Relaxed structures from a DFT study of an O vacancy in a stack of monoclinic HfO2(010) between Pt(111) electrodes

They can include metastable forms and reference structures, such as a clean host or a free molecule. Learned potentials proposed many of the starting structures, and made any amorphous part.

A periodic cell (Hf56O111Pt80), relaxed in r2SCAN:
247
Lattice="10.9768 0 0 3.1423 9.7328 0 -0.1696 0.1661 30.4492" pbc="T T T"
Pt 10.237 2.381 0.041
Pt 6.189 4.676 0.01
Pt 9.018 4.843 0.037
Pt 5.068 7.205 0.006
Pt 0.653 0.012 0.109
Pt 10.47 7.296 0.068
Pt 13.263 7.262 0.153
Pt 11.896 9.691 0.246
Pt 3.404 1.497 2.207
Pt 2.115 3.944 2.22
Pt 4.845 3.904 2.223
Pt 6.352 6.358 2.217
Pt 6.114 1.49 2.343
Pt 0.672 1.554 2.33
Pt 7.615 3.918 2.32
Pt 10.362 3.947 2.336
Pt 3.602 6.353 2.283
Pt 9.079 6.358 2.344
Pt 5.086 8.834 2.285
Pt 7.834 8.782 2.318
Pt 11.828 6.388 2.404
Pt 8.882 1.534 2.49
Pt 10.538 8.812 2.494
Pt 13.313 8.831 2.463
Pt 3.499 3.04 4.485
Pt 4.986 5.482 4.505
Pt 6.444 7.926 4.537
Pt 2.039 0.63 4.591
Pt 4.779 0.608 4.619
Pt 6.257 3.035 4.564
Pt 11.741 3.064 4.615
Pt 2.26 5.487 4.588
Pt 7.73 5.512 4.572
Pt 3.721 7.924 4.647
Pt 10.276 0.635 4.742
Pt 9.009 3.093 4.706
Pt 10.483 5.501 4.686
Pt 9.21 7.926 4.667
Pt 11.975 7.934 4.744
Pt 7.538 0.639 4.775
Pt 4.887 2.164 6.825
Pt 3.64 4.635 6.772
Pt 6.429 4.64 6.762
Pt 5.134 7.065 6.823
Pt 2.16 2.167 6.87
Pt 11.866 4.639 6.91
Pt 7.907 7.048 6.866
Pt 6.561 9.432 6.885
Pt 7.7 2.24 6.996
Pt 10.4 2.194 7.014
Pt 9.147 4.638 6.984
Pt 2.408 7.064 7.02
Pt 10.614 7.082 6.995
Pt 3.822 9.471 6.956
Pt 9.307 9.491 7.007
Pt 12.069 9.493 7.091
Pt 5.087 3.831 8.953
Pt 3.521 1.228 9.129
Pt 2.347 3.823 9.056
Pt 6.51 6.208 9.082
Pt 0.708 1.226 9.198
Pt 6.335 1.431 9.15
Pt 3.789 6.275 9.24
Pt 7.873 3.917 9.349
Pt 12.028 6.235 9.306
Pt 7.91 8.484 9.266
Pt 10.694 8.666 9.328
Pt 10.565 3.814 9.409
Pt 5.169 8.591 9.379
Pt 9.354 6.213 9.516
Pt 13.431 8.619 9.525
Pt 9.023 1.366 9.576
O 6.324 1.799 11.123
O 2.426 3.695 11.081
O 3.574 0.929 11.16
O 0.882 1.251 11.235
O 4.379 5.971 11.213
O 7.532 4.369 11.421
O 7.753 7.981 11.443
O 10.287 8.848 11.409
Hf 11.533 3.118 11.722
Hf 6.355 6.143 11.803
Hf 12.345 8.816 11.934
Hf 5.325 0.27 11.983
Hf 7.932 2.525 12.196
Hf 9.57 6.981 12.209
Hf 5.243 9.668 12.225
Hf 3.505 4.631 12.473
O 11.668 7.141 12.742
O 9.968 2.468 12.855
O 5.493 4.788 13.087
O 3.049 8.998 13.188
O 8.542 0.454 13.343
O 5.449 7.744 13.282
O 3.784 0.109 13.4
O 1.471 4.081 13.381
O 7.782 6.438 13.41
O 6.205 1.587 13.482
O 10.076 5.4 13.459
O 3.853 2.989 13.628
O 9.256 8.565 13.646
O 1.435 1.288 13.667
O 3.002 6.073 13.749
O 7.773 3.495 13.948
Hf 10.406 1.049 14.332
Hf 11.95 5.841 14.38
Hf 5.724 3.374 14.537
Hf 7.293 8.22 14.502
Hf 3.868 7.569 14.792
Hf 7.017 0.266 14.929
Hf 2.312 2.663 14.923
Hf 8.59 5.085 14.91
O 12.79 7.442 15.443
O 11.208 2.539 15.52
O 6.547 4.939 15.63
O 8.196 9.719 15.705
O 8.909 0.803 15.894
O 5.759 8.079 15.92
O 3.435 9.338 15.918
O 1.86 4.457 16.003
O 10.499 5.659 15.959
O 8.14 6.874 16.047
O 6.563 1.992 16.098
O 4.234 3.208 16.075
O 2.631 1.274 16.386
O 4.171 6.188 16.356
O 10.497 8.558 16.36
O 8.907 3.757 16.46
Hf 10.938 3.861 17.036
Hf 12.508 8.725 16.976
Hf 4.662 1.396 17.092
Hf 6.209 6.286 17.061
Hf 8.12 2.206 17.509
Hf 3.397 4.623 17.466
Hf 9.688 7.057 17.49
Hf 4.949 9.476 17.456
O 10.157 2.3 18.128
O 11.718 7.196 18.139
O 5.407 4.79 18.215
O 6.968 9.62 18.197
O 1.493 4.031 18.537
O 3.065 8.91 18.455
O 8.543 0.401 18.612
O 6.178 1.612 18.604
O 10.127 5.267 18.622
O 7.772 6.48 18.561
O 5.411 7.695 18.603
O 3.841 2.838 18.662
O 1.525 1.079 19.002
O 7.781 3.524 19.019
O 3.038 5.969 18.964
O 9.357 8.429 19.003
Hf 10.461 0.967 19.613
Hf 12.007 5.845 19.634
Hf 7.355 8.276 19.633
Hf 5.747 3.411 19.667
Hf 3.859 7.465 20.016
Hf 7.015 0.245 20.101
Hf 2.298 2.639 20.078
Hf 8.604 5.072 20.106
O 11.254 2.512 20.719
O 6.598 4.897 20.805
O 12.826 7.376 20.767
O 8.096 9.805 20.843
O 8.948 0.798 21.13
O 10.501 5.684 21.129
O 5.809 8.085 21.107
O 3.458 9.266 21.086
O 4.233 3.189 21.171
O 1.865 4.431 21.21
O 8.147 6.866 21.238
O 6.575 1.989 21.291
O 4.274 6.117 21.491
O 8.965 3.695 21.569
O 10.499 8.634 21.597
O 2.57 1.363 21.72
Hf 10.949 3.846 22.245
Hf 12.541 8.784 22.226
Hf 4.675 1.457 22.33
Hf 6.261 6.263 22.26
Hf 5.026 9.36 22.479
Hf 3.411 4.63 22.645
Hf 8.131 2.194 22.727
Hf 9.71 7.106 22.682
O 10.219 2.315 23.383
O 5.407 4.822 23.436
O 11.719 7.308 23.395
O 6.875 9.752 23.511
O 3.221 9.216 23.584
O 10.156 5.3 23.703
O 5.431 7.679 23.685
O 3.848 2.887 23.833
O 1.537 4.048 23.779
O 7.795 6.554 23.763
O 8.542 0.422 23.851
O 6.198 1.624 23.86
O 3.032 6.11 23.947
O 7.746 3.658 24.034
O 9.43 8.408 24.288
Hf 12.063 5.884 24.78
Hf 5.79 3.43 24.865
Hf 7.401 8.339 24.889
Hf 10.357 0.987 24.978
Hf 8.643 5.157 25.209
Hf 3.949 7.487 25.181
Hf 7.083 0.172 25.501
Hf 2.496 2.932 25.475
O 11.474 2.427 25.927
O 13.026 7.149 26.046
O 3.673 9.354 26.013
O 6.772 4.78 26.096
O 8.231 9.786 26.066
O 9.111 3.485 26.249
O 10.469 5.691 26.179
O 5.841 8.072 26.188
O 8.948 0.703 26.337
O 4.341 3.171 26.34
O 1.889 4.529 26.494
O 4.363 5.98 26.5
O 2.726 1.3 26.624
O 8.146 6.883 26.556
O 6.61 1.987 26.686
O 10.546 8.634 27.16
Hf 10.787 3.788 27.411
Hf 4.618 1.468 27.497
Hf 6.228 6.35 27.463
Hf 4.972 9.444 27.652
Hf 2.685 6.041 27.812
Hf 7.739 3.317 27.869
Hf 9.864 6.865 27.934
Hf 12.316 9.604 28.201
O 9.027 4.938 28.287
O 9.593 2.377 28.426
O 11.542 5.525 28.376
O 4.689 7.467 28.394
O 6.848 9.569 28.391
O 0.148 0.297 28.497
O 6.277 4.628 28.46
O 12.898 7.742 28.529
Pt 4.607 2.473 30.079
Pt 1.896 2.578 30.219
Pt 3.333 4.902 30.173
Pt 7.625 7.36 30.23
Pt 7.309 2.461 30.431
Pt 11.648 4.998 30.44
Pt 6.414 9.872 30.405
Pt 9.08 9.855 30.445

A periodic cell (Hf56O111Pt80, net moment 26.4 μB), relaxed in HSE06:
247
Lattice="10.9768 0 0 3.1423 9.7328 0 -0.1696 0.1661 30.4492" pbc="T T T"
Pt 7.52 2.276 0.013
Pt 10.264 2.382 0.037
Pt 6.263 4.681 0.013
Pt 9.077 4.84 0.025
Pt 5.129 7.181 0.01
Pt 9.303 9.666 -0.001
Pt 10.531 7.289 0.067
Pt 13.318 7.262 0.141
Pt 3.83 9.719 0.114
Pt 11.946 9.686 0.246
Pt 3.437 1.46 2.243
Pt 2.139 3.93 2.23
Pt 4.869 3.884 2.241
Pt 6.383 6.332 2.229
Pt 0.692 1.515 2.348
Pt 7.641 3.886 2.345
Pt 10.387 3.895 2.342
Pt 3.626 6.343 2.294
Pt 9.118 6.312 2.341
Pt 7.874 8.745 2.327
Pt 5.1 8.811 2.291
Pt 6.146 1.452 2.361
Pt 11.855 6.356 2.395
Pt 8.903 1.498 2.516
Pt 10.577 8.776 2.484
Pt 13.333 8.804 2.474
Pt 3.504 3.038 4.51
Pt 4.987 5.473 4.522
Pt 6.44 7.914 4.528
Pt 2.031 0.605 4.601
Pt 4.761 0.613 4.602
Pt 6.257 3.026 4.569
Pt 11.734 3.039 4.611
Pt 2.264 5.456 4.581
Pt 7.728 5.506 4.58
Pt 8.998 3.073 4.724
Pt 10.48 5.477 4.667
Pt 3.712 7.903 4.67
Pt 9.213 7.913 4.656
Pt 11.973 7.912 4.715
Pt 7.518 0.618 4.791
Pt 10.273 0.623 4.753
Pt 4.882 2.175 6.826
Pt 3.623 4.635 6.792
Pt 6.406 4.642 6.768
Pt 5.125 7.08 6.822
Pt 7.883 7.054 6.846
Pt 2.139 2.176 6.858
Pt 11.854 4.645 6.883
Pt 3.792 9.483 6.949
Pt 6.548 9.457 6.869
Pt 10.374 2.196 7.014
Pt 7.686 2.253 6.998
Pt 9.134 4.649 6.967
Pt 2.391 7.062 7.006
Pt 10.596 7.089 6.966
Pt 9.269 9.493 7.004
Pt 12.031 9.482 7.082
Pt 5.082 3.83 8.979
Pt 3.518 1.238 9.135
Pt 6.318 1.422 9.149
Pt 2.353 3.829 9.055
Pt 6.511 6.218 9.073
Pt 0.715 1.237 9.201
Pt 3.806 6.272 9.236
Pt 7.86 3.922 9.345
Pt 12.029 6.253 9.267
Pt 7.914 8.5 9.255
Pt 5.17 8.599 9.331
Pt 10.698 8.684 9.335
Pt 10.559 3.824 9.36
Pt 9.021 1.369 9.548
Pt 9.346 6.219 9.455
Pt 13.435 8.626 9.487
O 3.563 0.93 11.135
O 6.336 1.78 11.1
O 2.387 3.728 11.059
O 0.876 1.261 11.214
O 4.36 5.996 11.194
O 7.538 4.368 11.379
O 7.76 7.977 11.406
O 10.288 8.833 11.373
Hf 11.511 3.126 11.686
Hf 6.344 6.137 11.776
Hf 12.34 8.813 11.908
Hf 5.314 0.263 11.952
Hf 7.926 2.526 12.17
Hf 9.562 6.985 12.184
Hf 5.23 9.676 12.207
Hf 3.489 4.64 12.447
O 11.657 7.145 12.727
O 9.959 2.469 12.836
O 5.481 4.777 13.045
O 3.039 9 13.172
O 8.536 0.451 13.319
O 5.44 7.753 13.266
O 3.778 0.103 13.367
O 1.453 4.081 13.363
O 7.771 6.443 13.385
O 6.197 1.588 13.462
O 10.063 5.419 13.451
O 3.837 3.009 13.618
O 9.242 8.57 13.614
O 1.425 1.28 13.658
O 2.99 6.07 13.736
O 7.756 3.503 13.919
Hf 10.398 1.049 14.315
Hf 11.94 5.841 14.366
Hf 5.713 3.376 14.515
Hf 7.283 8.222 14.482
Hf 3.855 7.567 14.779
Hf 7.003 0.265 14.907
Hf 2.297 2.663 14.908
Hf 8.574 5.085 14.892
O 12.785 7.434 15.435
O 11.2 2.531 15.513
O 6.535 4.939 15.61
O 8.188 9.715 15.685
O 8.895 0.795 15.878
O 10.486 5.651 15.95
O 5.747 8.072 15.905
O 3.422 9.329 15.91
O 1.846 4.446 15.995
O 8.127 6.867 16.031
O 6.55 1.985 16.083
O 4.222 3.2 16.063
O 4.165 6.183 16.345
O 10.491 8.553 16.342
O 2.626 1.269 16.373
O 8.899 3.751 16.441
Hf 10.924 3.857 17.026
Hf 6.195 6.282 17.049
Hf 12.494 8.721 16.965
Hf 4.65 1.391 17.079
Hf 4.941 9.476 17.445
Hf 8.11 2.204 17.497
Hf 3.39 4.619 17.455
Hf 9.68 7.056 17.476
O 10.138 2.304 18.128
O 11.701 7.197 18.135
O 5.394 4.789 18.205
O 6.955 9.62 18.191
O 3.056 8.912 18.449
O 1.482 4.032 18.532
O 8.534 0.406 18.607
O 6.171 1.613 18.596
O 10.118 5.271 18.617
O 7.765 6.483 18.551
O 5.403 7.698 18.594
O 3.833 2.841 18.656
O 1.507 1.081 18.99
O 7.765 3.526 19.008
O 3.023 5.967 18.956
O 9.343 8.429 18.994
Hf 10.453 0.964 19.608
Hf 11.998 5.841 19.629
Hf 7.348 8.273 19.626
Hf 5.739 3.409 19.661
Hf 3.848 7.458 20.008
Hf 7.003 0.238 20.097
Hf 2.287 2.633 20.073
Hf 8.591 5.065 20.101
O 11.251 2.499 20.726
O 6.591 4.894 20.8
O 12.822 7.367 20.766
O 8.096 9.792 20.843
O 8.939 0.785 21.131
O 10.491 5.67 21.13
O 5.802 8.07 21.103
O 3.449 9.252 21.086
O 4.222 3.178 21.169
O 1.854 4.419 21.21
O 8.139 6.854 21.239
O 6.564 1.978 21.289
O 4.266 6.113 21.492
O 8.956 3.686 21.568
O 10.498 8.624 21.597
O 2.573 1.343 21.708
Hf 10.934 3.838 22.248
Hf 12.533 8.774 22.226
Hf 4.666 1.449 22.329
Hf 6.251 6.256 22.262
Hf 5.021 9.346 22.476
Hf 3.404 4.625 22.642
Hf 8.125 2.186 22.731
Hf 9.705 7.102 22.686
O 10.201 2.307 23.389
O 5.396 4.81 23.429
O 11.712 7.301 23.401
O 6.862 9.746 23.518
O 3.22 9.218 23.587
O 10.15 5.301 23.713
O 5.42 7.671 23.688
O 3.837 2.881 23.832
O 1.528 4.045 23.781
O 7.792 6.559 23.769
O 8.536 0.419 23.868
O 6.193 1.625 23.861
O 7.741 3.65 24.042
O 3.027 6.091 23.967
O 9.421 8.408 24.299
Hf 12.055 5.875 24.787
Hf 5.787 3.426 24.867
Hf 7.4 8.34 24.899
Hf 10.346 0.971 24.985
Hf 8.626 5.149 25.218
Hf 3.943 7.467 25.202
Hf 7.08 0.161 25.528
Hf 2.492 2.914 25.476
O 11.466 2.414 25.921
O 3.657 9.331 26.03
O 6.748 4.794 26.08
O 13.023 7.115 26.066
O 8.23 9.782 26.092
O 10.458 5.67 26.196
O 5.836 8.056 26.194
O 4.335 3.159 26.338
O 9.088 3.489 26.283
O 8.947 0.692 26.362
O 1.87 4.499 26.507
O 2.725 1.301 26.646
O 4.348 5.984 26.55
O 8.142 6.868 26.574
O 6.609 1.981 26.712
O 10.563 8.607 27.168
Hf 10.777 3.789 27.403
Hf 4.623 1.474 27.52
Hf 6.23 6.333 27.483
Hf 4.975 9.434 27.665
Hf 2.666 5.989 27.832
Hf 7.756 3.286 27.919
Hf 9.851 6.855 27.961
Hf 12.338 9.557 28.214
O 9.034 4.925 28.328
O 11.546 5.5 28.4
O 4.776 7.49 28.437
O 6.835 9.613 28.432
O 0.164 0.289 28.529
O 9.636 2.389 28.459
O 6.305 4.61 28.48
O 12.954 7.711 28.551
Pt 4.668 2.454 30.151
Pt 3.389 4.906 30.214
Pt 7.692 7.352 30.249
Pt 1.971 2.551 30.391
Pt 11.697 4.998 30.426
Pt 6.469 9.831 30.42

A periodic cell (Hf56O111Pt80, net moment 26.4 μB), relaxed in HSE06:
247
Lattice="10.9768 0 0 3.1423 9.7328 0 -0.1696 0.1661 30.4492" pbc="T T T"
Pt 7.531 2.283 0.021
Pt 10.274 2.39 0.041
Pt 6.273 4.691 0.014
Pt 9.086 4.849 0.028
Pt 5.146 7.195 0.025
Pt 9.315 9.673 0
Pt 2.358 7.269 0.142
Pt 10.546 7.298 0.066
Pt 3.84 9.728 0.12
Pt 11.959 9.692 0.24
Pt 2.146 3.941 2.231
Pt 4.877 3.892 2.243
Pt 6.396 6.336 2.238
Pt 3.445 1.47 2.251
Pt 7.649 3.892 2.348
Pt 10.393 3.904 2.347
Pt 9.128 6.32 2.343
Pt 3.638 6.351 2.296
Pt 5.108 8.82 2.299
Pt 7.881 8.753 2.33
Pt 0.698 1.525 2.351
Pt 6.151 1.459 2.365
Pt 11.865 6.365 2.396
Pt 8.909 1.504 2.516
Pt 10.586 8.785 2.484
Pt 13.341 8.812 2.475
Pt 3.51 3.048 4.513
Pt 4.993 5.48 4.526
Pt 6.447 7.922 4.532
Pt 2.036 0.613 4.605
Pt 4.766 0.62 4.606
Pt 6.262 3.033 4.573
Pt 11.74 3.047 4.614
Pt 2.271 5.465 4.582
Pt 7.735 5.512 4.583
Pt 9.004 3.079 4.726
Pt 10.488 5.486 4.668
Pt 3.717 7.91 4.673
Pt 9.22 7.921 4.657
Pt 11.979 7.921 4.715
Pt 7.523 0.625 4.792
Pt 10.278 0.631 4.755
Pt 4.886 2.183 6.828
Pt 3.627 4.643 6.794
Pt 6.41 4.649 6.772
Pt 5.13 7.087 6.825
Pt 7.888 7.062 6.848
Pt 2.142 2.184 6.861
Pt 11.858 4.653 6.884
Pt 6.553 9.464 6.873
Pt 10.377 2.204 7.016
Pt 7.69 2.26 7
Pt 9.138 4.657 6.967
Pt 2.396 7.07 7.007
Pt 10.602 7.097 6.966
Pt 3.797 9.491 6.952
Pt 9.274 9.501 7.005
Pt 12.035 9.49 7.083
Pt 5.086 3.837 8.981
Pt 3.521 1.246 9.137
Pt 2.357 3.837 9.056
Pt 6.515 6.226 9.074
Pt 0.718 1.244 9.203
Pt 6.321 1.429 9.151
Pt 3.809 6.279 9.237
Pt 7.863 3.93 9.346
Pt 12.033 6.261 9.268
Pt 7.918 8.508 9.256
Pt 5.173 8.607 9.333
Pt 10.702 8.692 9.336
Pt 10.562 3.832 9.359
Pt 9.024 1.377 9.549
Pt 9.349 6.227 9.454
Pt 13.439 8.634 9.489
O 3.565 0.937 11.137
O 6.338 1.786 11.102
O 2.386 3.737 11.06
O 0.879 1.27 11.217
O 4.362 6.001 11.195
O 7.54 4.375 11.38
O 7.761 7.982 11.408
O 10.289 8.84 11.374
Hf 11.51 3.135 11.686
Hf 6.345 6.143 11.778
Hf 12.34 8.819 11.91
Hf 5.316 0.269 11.954
Hf 7.927 2.532 12.172
Hf 9.563 6.992 12.186
Hf 5.232 9.683 12.208
Hf 3.491 4.646 12.449
O 11.657 7.151 12.728
O 9.96 2.474 12.838
O 5.482 4.784 13.047
O 3.038 9.006 13.174
O 8.536 0.458 13.319
O 5.44 7.76 13.267
O 3.779 0.108 13.368
O 1.453 4.085 13.364
O 7.771 6.449 13.387
O 6.197 1.594 13.464
O 10.063 5.424 13.451
O 3.837 3.015 13.619
O 9.243 8.576 13.615
O 1.426 1.282 13.662
O 2.989 6.077 13.736
O 7.755 3.508 13.92
Hf 10.398 1.055 14.316
Hf 11.939 5.846 14.367
Hf 5.712 3.381 14.516
Hf 7.283 8.228 14.483
Hf 3.855 7.573 14.78
Hf 7.003 0.27 14.908
Hf 2.297 2.668 14.909
Hf 8.574 5.09 14.894
O 12.785 7.439 15.436
O 11.201 2.536 15.515
O 6.535 4.943 15.612
O 8.188 9.72 15.687
O 8.895 0.799 15.879
O 5.746 8.077 15.906
O 3.421 9.333 15.911
O 1.845 4.452 15.996
O 10.485 5.656 15.95
O 8.126 6.872 16.033
O 6.549 1.99 16.084
O 4.222 3.205 16.064
O 4.165 6.188 16.345
O 10.49 8.557 16.343
O 2.626 1.273 16.374
O 8.899 3.755 16.441
Hf 10.922 3.862 17.027
Hf 6.193 6.287 17.049
Hf 12.492 8.726 16.966
Hf 4.649 1.396 17.08
Hf 4.94 9.481 17.446
Hf 8.109 2.21 17.498
Hf 3.388 4.624 17.457
Hf 9.678 7.062 17.478
O 10.135 2.31 18.131
O 11.699 7.203 18.136
O 5.391 4.795 18.207
O 6.953 9.626 18.193
O 1.48 4.037 18.533
O 3.054 8.918 18.45
O 8.532 0.412 18.607
O 6.168 1.619 18.597
O 10.115 5.277 18.617
O 7.762 6.489 18.553
O 5.4 7.703 18.595
O 3.831 2.846 18.657
O 1.503 1.087 18.99
O 7.761 3.533 19.007
O 3.02 5.973 18.956
O 9.341 8.434 18.994
Hf 10.45 0.969 19.609
Hf 11.995 5.846 19.63
Hf 7.345 8.278 19.628
Hf 5.736 3.415 19.662
Hf 3.846 7.464 20.008
Hf 7 0.243 20.097
Hf 2.284 2.637 20.075
Hf 8.588 5.071 20.102
O 11.249 2.502 20.728
O 6.587 4.9 20.801
O 12.819 7.372 20.766
O 8.095 9.796 20.844
O 8.936 0.789 21.133
O 10.487 5.675 21.13
O 5.798 8.075 21.106
O 3.447 9.256 21.088
O 4.219 3.182 21.169
O 1.851 4.424 21.209
O 8.136 6.859 21.241
O 6.561 1.982 21.288
O 4.261 6.118 21.493
O 8.952 3.689 21.567
O 10.495 8.63 21.598
O 2.571 1.345 21.706
Hf 10.928 3.842 22.247
Hf 12.53 8.778 22.225
Hf 4.663 1.453 22.329
Hf 6.246 6.263 22.264
Hf 5.016 9.35 22.48
Hf 3.401 4.63 22.64
Hf 8.12 2.19 22.732
Hf 9.701 7.108 22.687
O 10.194 2.313 23.391
O 5.391 4.815 23.427
O 11.711 7.304 23.399
O 6.86 9.748 23.518
O 3.215 9.226 23.588
O 10.142 5.307 23.711
O 5.41 7.675 23.69
O 3.834 2.884 23.828
O 1.522 4.047 23.777
O 7.787 6.569 23.77
O 8.532 0.422 23.871
O 6.19 1.631 23.86
O 7.736 3.657 24.04
O 3.025 6.086 23.977
O 9.42 8.412 24.302
Hf 12.046 5.878 24.784
Hf 5.784 3.434 24.867
Hf 7.396 8.347 24.902
Hf 10.34 0.972 24.984
Hf 8.616 5.155 25.217
Hf 3.935 7.466 25.214
Hf 7.079 0.164 25.532
Hf 2.485 2.914 25.464
O 11.461 2.412 25.918
O 3.638 9.326 26.039
O 6.735 4.813 26.069
O 13.009 7.111 26.066
O 8.233 9.785 26.098
O 10.449 5.674 26.195
O 5.831 8.059 26.191
O 4.323 3.177 26.334
O 9.078 3.493 26.282
O 8.943 0.701 26.367
O 1.853 4.493 26.504
O 2.732 1.295 26.614
O 4.334 6.004 26.586
O 8.14 6.878 26.579
O 6.602 1.994 26.709
O 10.569 8.605 27.168
Hf 10.771 3.795 27.393
Hf 4.621 1.493 27.512
Hf 6.236 6.345 27.497
Hf 4.979 9.446 27.66
Hf 2.64 5.965 27.833
Hf 7.759 3.286 27.928
Hf 9.843 6.86 27.964
Hf 12.352 9.548 28.209
O 9.028 4.931 28.329
O 11.535 5.503 28.4
O 6.83 9.652 28.441
O 0.172 0.299 28.535
O 9.644 2.402 28.463
O 6.31 4.612 28.48
O 4.839 7.533 28.462
O 12.983 7.706 28.549
Pt 4.68 2.463 30.153
Pt 3.399 4.916 30.214
Pt 7.708 7.365 30.253
Pt 1.983 2.557 30.394
Pt 11.706 5.004 30.429
Pt 6.481 9.844 30.431
